Relaxed structures: Pb(111) on TaN(10−11) (ε-TaN structure)

The metal film is strained to fit the substrate, and the learned potential PET-MAD placed it. DFT then relaxed the substrate's upper half and the film's two nearest planes, with the rest of the film rigid.

The strained film alone (32 Pb atoms), relaxed in r2SCAN+rVV10:
32
Lattice="-3.6825 -4.6691 0 10.4745 -9.3381 0 0 0 31.0878" pbc="T T F"
Pb 7.828 -10.961 16.733
Pb 2.078 -9.779 16.745
Pb 5.223 -8.639 16.73
Pb 8.368 -7.475 16.729
Pb 2.594 -6.274 16.723
Pb -0.034 -3.952 16.747
Pb 3.132 -2.792 16.736
Pb 0.504 -0.475 16.729
Pb 5.299 -10.425 19.498
Pb 8.445 -9.24 19.497
Pb 2.685 -8.091 19.48
Pb 5.827 -6.91 19.515
Pb 0.069 -5.758 19.494
Pb 3.205 -4.581 19.488
Pb -2.554 -3.412 19.499
Pb 0.59 -2.239 19.505
Pb 7.21 -10.891 22.488
Pb 4.592 -8.557 22.488
Pb 7.742 -7.389 22.488
Pb 1.973 -6.222 22.488
Pb 5.124 -5.055 22.488
Pb -0.645 -3.888 22.488
Pb 2.505 -2.72 22.488
Pb -0.114 -0.386 22.488
Pb 5.983 -12.448 25.348
Pb 3.364 -10.113 25.348
Pb 6.515 -8.946 25.348
Pb 0.746 -7.779 25.348
Pb 3.896 -6.611 25.348
Pb -1.873 -5.444 25.348
Pb 1.278 -4.277 25.348
Pb -1.341 -1.942 25.348

The substrate's slab alone (36 N and 36 Ta atoms), relaxed in r2SCAN+rVV10:
72
Lattice="-3.6825 -4.6691 0 10.4745 -9.3381 0 0 0 31.0878" pbc="T T F"
N 6.647 -12.288 5.5
N 4.383 -7.619 5.5
N 2.119 -2.95 5.5
Ta 4.762 -12.15 6.058
Ta 2.498 -7.481 6.058
Ta 0.234 -2.812 6.058
N 6.807 -8.893 6.328
N -1.403 -4.224 6.328
N 4.543 -4.224 6.328
Ta 7.552 -10.759 6.386
Ta -0.659 -6.09 6.386
Ta 5.288 -6.09 6.386
Ta 4.743 -9.269 6.712
Ta -3.467 -4.6 6.712
Ta 2.479 -4.6 6.712
N 3.429 -10.986 7.314
N 1.165 -6.317 7.314
N -1.099 -1.648 7.314
N 3.079 -8.29 7.854
N 9.025 -8.29 7.854
N 0.815 -3.621 7.854
Ta 0.981 -8.174 8.383
Ta 6.928 -8.174 8.383
Ta -1.283 -3.505 8.383
Ta 6.222 -11.386 8.793
N 5.325 -9.565 8.791
Ta 3.958 -6.717 8.793
N -2.885 -4.896 8.791
N 3.061 -4.896 8.791
Ta 1.694 -2.048 8.793
Ta 3.25 -9.962 9.193
Ta 9.197 -9.961 9.193
Ta 0.986 -5.292 9.193
N 7.997 -11.672 9.752
N -0.213 -7.003 9.752
N 5.734 -7.003 9.752
N 1.648 -8.984 10.275
N 7.594 -8.984 10.275
N -0.616 -4.315 10.275
Ta 5.509 -8.867 10.835
Ta -2.701 -4.198 10.835
Ta 3.245 -4.198 10.835
Ta 4.787 -12.083 11.234
N 3.912 -10.251 11.237
Ta 2.523 -7.414 11.234
N 1.648 -5.582 11.237
Ta 0.259 -2.745 11.234
N -0.616 -0.912 11.237
Ta 7.775 -10.647 11.644
Ta -0.436 -5.978 11.644
Ta 5.511 -5.978 11.644
N 6.568 -12.366 12.174
N 4.303 -7.697 12.174
N 2.039 -3.028 12.174
N 6.203 -9.643 12.714
N -2.007 -4.974 12.714
N 3.939 -4.974 12.714
Ta 4.042 -9.612 13.316
Ta 9.988 -9.612 13.316
Ta 1.778 -4.943 13.316
Ta 1.207 -8.07 13.642
Ta 7.154 -8.07 13.642
Ta -1.057 -3.401 13.642
N 8.414 -10.998 13.7
N 0.204 -6.329 13.7
N 6.15 -6.329 13.7
Ta 6.292 -11.41 13.97
Ta 4.028 -6.741 13.97
Ta 1.764 -2.072 13.97
N 2.969 -8.306 14.527
N 8.915 -8.306 14.527
N 0.705 -3.637 14.527

The strained film alone (32 Pb atoms), relaxed in r2SCAN+rVV10:
32
Lattice="-3.6825 -4.6691 0 10.4745 -9.3381 0 0 0 31.0878" pbc="T T F"
Pb 6.024 -12.167 16.686
Pb 3.405 -9.832 16.686
Pb 6.555 -8.665 16.686
Pb 0.786 -7.498 16.686
Pb 3.937 -6.33 16.686
Pb -1.832 -5.163 16.686
Pb 1.318 -3.995 16.686
Pb -1.301 -1.661 16.686
Pb 5.433 -10.302 19.404
Pb 8.584 -9.135 19.404
Pb 2.815 -7.968 19.403
Pb 5.965 -6.801 19.403
Pb 0.196 -5.633 19.403
Pb 3.347 -4.466 19.403
Pb -2.423 -3.299 19.403
Pb 0.728 -2.131 19.404
Pb 7.346 -10.851 22.352
Pb 4.728 -8.517 22.352
Pb 7.878 -7.349 22.352
Pb 2.109 -6.182 22.352
Pb 5.26 -5.015 22.352
Pb -0.51 -3.847 22.352
Pb 2.641 -2.68 22.352
Pb 0.022 -0.346 22.352
Pb 6.119 -12.407 25.212
Pb 3.5 -10.073 25.212
Pb 6.651 -8.906 25.212
Pb 0.882 -7.738 25.212
Pb 4.032 -6.571 25.212
Pb -1.737 -5.404 25.212
Pb 1.413 -4.237 25.212
Pb -1.205 -1.902 25.212
